Relaxed structures: Pm-3m AuZn(110) on P6/mmm SrPd5(10-10)

5 cells of AuZn(110) on 3 of SrPd5(10-10), with [1-10] along [0001]; the film is strained by +2.9% and −1.1% in the plane and −1.3% along its normal. The learned potential PET-MAD placed the film on the substrate, for up to three pairs of terminations. DFT then relaxed up to 6 Å on each side of the interface, with the rest of the substrate held and the rest of the film rigid, and the same atoms of each slab alone.

The interface (30 Au, 45 Pd, 9 Sr and 30 Zn atoms), relaxed in r2SCAN+rVV10:
114
Lattice="4.3904 0 0 0 16.1621 0 0 0 38.4" pbc="T T F"
Pd 2.195 -0.001 6.702
Pd 2.195 5.386 6.702
Pd 2.195 10.773 6.702
Sr 0.002 2.695 6.847
Sr 0.002 8.082 6.847
Sr 0.002 13.469 6.847
Pd 0.001 -0.001 8.254
Pd 0.001 5.387 8.254
Pd 0.001 10.774 8.254
Pd 2.196 1.347 9.03
Pd 2.197 4.037 9.028
Pd 2.196 6.734 9.03
Pd 2.197 9.425 9.028
Pd 2.196 12.121 9.03
Pd 2.197 14.812 9.028
Pd 0.001 2.694 9.843
Pd 0.001 8.081 9.843
Pd 0.001 13.469 9.843
Sr 0.003 0.002 11.367
Pd 2.194 2.692 11.36
Sr 0.003 5.389 11.367
Pd 2.194 8.079 11.36
Sr 0.003 10.776 11.367
Pd 2.194 13.466 11.36
Pd 0 2.694 12.903
Pd 0 8.081 12.903
Pd 0 13.468 12.903
Pd 2.195 1.347 13.68
Pd 2.195 4.041 13.68
Pd 2.195 6.734 13.68
Pd 2.195 9.428 13.68
Pd 2.195 12.122 13.68
Pd 2.195 14.815 13.68
Pd 4.38 0.001 14.485
Pd 0.006 5.367 14.467
Pd 0.015 10.787 14.475
Sr 4.388 8.083 15.936
Pd 2.168 0.016 16.046
Sr 4.322 2.665 16.001
Pd 2.208 5.438 15.989
Pd 2.231 10.714 16.018
Sr 4.373 13.479 15.971
Pd 0.016 5.413 17.524
Pd 0.053 10.72 17.558
Pd 4.334 -0.001 17.694
Pd 2.112 3.986 18.199
Pd 2.187 12.132 18.268
Pd 2.175 14.785 18.342
Pd 2.099 1.341 18.424
Pd 2.272 6.699 18.409
Pd 2.292 9.443 18.505
Pd 0.128 8.03 18.924
Pd 4.375 13.452 19.012
Pd 4.275 2.703 19.106
Zn 3.588 5.046 19.951
Zn 3.692 11.09 20
Au 0.843 15.909 20.453
Zn 3.15 1.167 20.726
Zn 3.106 7.953 20.845
Zn 3.052 14.473 20.801
Au 1.784 3.308 20.869
Au 1.204 6.193 20.919
Au 1.103 9.583 21.009
Au 1.51 12.409 20.974
Zn 1.274 1.385 22.725
Zn 1.262 14.368 22.827
Au 3.451 6.166 22.865
Au 3.524 12.744 22.943
Au 3.55 2.952 23.001
Zn 1.267 4.599 23.044
Zn 1.237 7.841 23.026
Au 3.409 9.507 22.985
Au 3.473 15.97 22.965
Zn 1.252 11.085 23.157
Au 1.203 2.945 25.137
Zn 3.388 4.62 25.12
Zn 3.382 7.807 25.087
Zn 3.398 11.117 25.14
Zn 3.39 14.355 25.132
Au 1.204 15.959 25.052
Zn 3.394 1.368 25.164
Au 1.183 6.236 25.161
Au 1.191 9.423 25.203
Au 1.197 12.791 25.154
Zn 1.206 1.388 27.338
Au 3.401 3.004 27.338
Zn 1.206 4.62 27.338
Au 3.401 6.237 27.338
Zn 1.206 7.853 27.338
Au 3.401 9.469 27.338
Zn 1.206 11.085 27.338
Au 3.401 12.702 27.338
Zn 1.206 14.318 27.338
Au 3.401 15.934 27.338
Zn 3.398 1.389 29.519
Au 1.203 3.005 29.489
Zn 3.398 4.621 29.519
Au 1.203 6.237 29.489
Zn 3.398 7.854 29.519
Au 1.203 9.47 29.489
Zn 3.398 11.086 29.519
Au 1.203 12.702 29.489
Zn 3.398 14.318 29.519
Au 1.203 15.935 29.489
Au 3.396 3.002 31.662
Au 3.396 6.234 31.662
Au 3.396 9.467 31.662
Au 3.396 12.699 31.662
Au 3.396 15.931 31.662
Zn 1.201 1.386 31.76
Zn 1.201 4.618 31.76
Zn 1.201 7.851 31.76
Zn 1.201 11.083 31.76
Zn 1.201 14.315 31.76

The strained slab of Pm-3m AuZn(110) alone (30 Au and 30 Zn atoms), relaxed in r2SCAN+rVV10:
60
Lattice="4.3904 0 0 0 16.1621 0 0 0 25.6" pbc="T T F"
Zn 3.329 1.379 7.252
Zn 3.327 4.619 7.27
Zn 3.325 7.854 7.256
Zn 3.326 11.083 7.259
Zn 3.328 14.318 7.258
Au 1.135 2.991 7.362
Au 1.13 6.243 7.362
Au 1.131 9.467 7.36
Au 1.131 12.699 7.358
Au 1.133 15.934 7.354
Zn 1.139 1.38 9.492
Zn 1.14 4.617 9.48
Zn 1.138 7.854 9.492
Zn 1.137 11.084 9.487
Zn 1.137 14.318 9.484
Au 3.336 2.996 9.56
Au 3.334 6.238 9.565
Au 3.333 9.468 9.563
Au 3.332 12.703 9.562
Au 3.334 15.931 9.565
Zn 3.344 1.387 11.724
Au 1.149 3.005 11.68
Zn 3.345 4.617 11.72
Au 1.15 6.232 11.682
Zn 3.345 7.852 11.723
Au 1.151 9.47 11.686
Zn 3.345 11.085 11.721
Au 1.149 12.701 11.682
Zn 3.344 14.316 11.723
Au 1.149 15.93 11.687
Zn 1.18 1.387 13.888
Au 3.375 3.003 13.888
Zn 1.18 4.62 13.888
Au 3.375 6.236 13.888
Zn 1.18 7.852 13.888
Au 3.375 9.468 13.888
Zn 1.18 11.084 13.888
Au 3.375 12.701 13.888
Zn 1.18 14.317 13.888
Au 3.375 15.933 13.888
Au 1.177 3.004 16.039
Au 1.177 6.237 16.039
Au 1.177 9.469 16.039
Au 1.177 12.701 16.039
Au 1.177 15.934 16.039
Zn 3.373 1.388 16.07
Zn 3.373 4.62 16.07
Zn 3.373 7.853 16.07
Zn 3.373 11.085 16.07
Zn 3.373 14.317 16.07
Au 3.371 3.001 18.212
Au 3.371 6.233 18.212
Au 3.371 9.466 18.212
Au 3.371 12.698 18.212
Au 3.371 15.931 18.212
Zn 1.175 1.385 18.31
Zn 1.175 4.617 18.31
Zn 1.175 7.85 18.31
Zn 1.175 11.082 18.31
Zn 1.175 14.315 18.31

The interface (30 Au, 45 Pd, 9 Sr and 30 Zn atoms), relaxed in r2SCAN+rVV10:
114
Lattice="4.3904 0 0 0 16.1621 0 0 0 40.32" pbc="T T F"
Pd 0.001 5.384 7.422
Pd 0.001 10.771 7.422
Pd 0.001 16.159 7.422
Pd 2.197 1.328 8.02
Pd 2.198 4.053 8.015
Pd 2.197 6.715 8.02
Pd 2.198 9.441 8.015
Pd 2.197 12.102 8.02
Pd 2.198 14.828 8.015
Pd 0.002 2.691 8.651
Pd 0.002 8.079 8.651
Pd 0.002 13.466 8.651
Sr 4.385 0 10.341
Pd 2.195 2.693 10.331
Sr 4.385 5.388 10.341
Pd 2.195 8.08 10.331
Sr 4.385 10.775 10.341
Pd 2.195 13.467 10.331
Pd 0.001 2.692 11.881
Pd 0.001 8.08 11.881
Pd 0.001 13.467 11.881
Pd 2.195 1.347 12.648
Pd 2.195 4.041 12.648
Pd 2.195 6.734 12.648
Pd 2.195 9.428 12.648
Pd 2.195 12.122 12.648
Pd 2.195 14.815 12.648
Pd 0 0 13.426
Pd 0 5.387 13.426
Pd 0 10.775 13.426
Sr 0.007 2.688 14.969
Pd 2.206 5.386 14.961
Sr 0.007 8.085 14.969
Pd 2.191 10.781 14.97
Sr 4.378 13.468 14.963
Pd 2.191 16.154 14.971
Pd 0.018 5.386 16.444
Pd 4.384 10.774 16.479
Pd 4.384 16.16 16.48
Pd 2.202 1.341 17.311
Pd 2.22 4.029 17.298
Pd 2.22 6.742 17.298
Pd 2.203 9.43 17.309
Pd 2.163 12.118 17.326
Pd 2.163 14.816 17.327
Pd 4.34 13.466 18.043
Pd 0.028 2.662 18.091
Pd 0.029 8.109 18.089
Sr 0.074 5.385 19.402
Sr 4.315 10.799 19.525
Sr 4.313 16.133 19.526
Pd 2.25 2.675 19.7
Pd 2.252 8.096 19.698
Pd 2.1 13.464 19.7
Au 0.098 2.644 21.428
Au 0.102 8.125 21.425
Zn 3.968 13.464 21.435
Zn 2.271 1.263 21.814
Zn 2.275 9.505 21.813
Zn 2.393 4.018 21.893
Zn 2.396 6.751 21.891
Au 1.718 11.975 21.958
Au 1.716 14.954 21.957
Au 0.274 5.389 22.503
Zn 0.963 0.418 23.96
Zn 0.988 10.344 23.972
Zn 0.879 3.437 24.134
Zn 0.916 7.32 24.142
Zn 1.063 13.46 24.135
Au 3.144 1.975 24.192
Au 3.174 8.781 24.179
Au 3.299 11.91 24.274
Au 3.29 15.006 24.28
Au 2.719 5.357 24.409
Zn 3.083 0.492 26.402
Au 0.87 2.05 26.359
Zn 3.023 3.67 26.388
Au 0.696 5.381 26.352
Zn 3.019 7.081 26.372
Au 0.867 8.7 26.365
Zn 3.079 10.256 26.396
Au 0.925 11.831 26.355
Zn 3.107 13.455 26.432
Au 0.926 15.081 26.353
Zn 0.896 0.526 28.569
Au 3.091 2.142 28.569
Zn 0.896 3.759 28.569
Au 3.091 5.375 28.569
Zn 0.896 6.991 28.569
Au 3.091 8.607 28.569
Zn 0.896 10.223 28.569
Au 3.091 11.839 28.569
Zn 0.896 13.456 28.569
Au 3.091 15.072 28.569
Au 0.893 2.143 30.72
Au 0.893 5.375 30.72
Au 0.893 8.608 30.72
Au 0.893 11.84 30.72
Au 0.893 15.073 30.72
Zn 3.089 0.527 30.75
Zn 3.089 3.759 30.75
Zn 3.089 6.991 30.75
Zn 3.089 10.224 30.75
Zn 3.089 13.456 30.75
Au 3.087 2.14 32.893
Au 3.087 5.372 32.893
Au 3.087 8.604 32.893
Au 3.087 11.837 32.893
Au 3.087 15.069 32.893
Zn 0.891 0.524 32.991
Zn 0.891 3.756 32.991
Zn 0.891 6.989 32.991
Zn 0.891 10.221 32.991
Zn 0.891 13.453 32.991
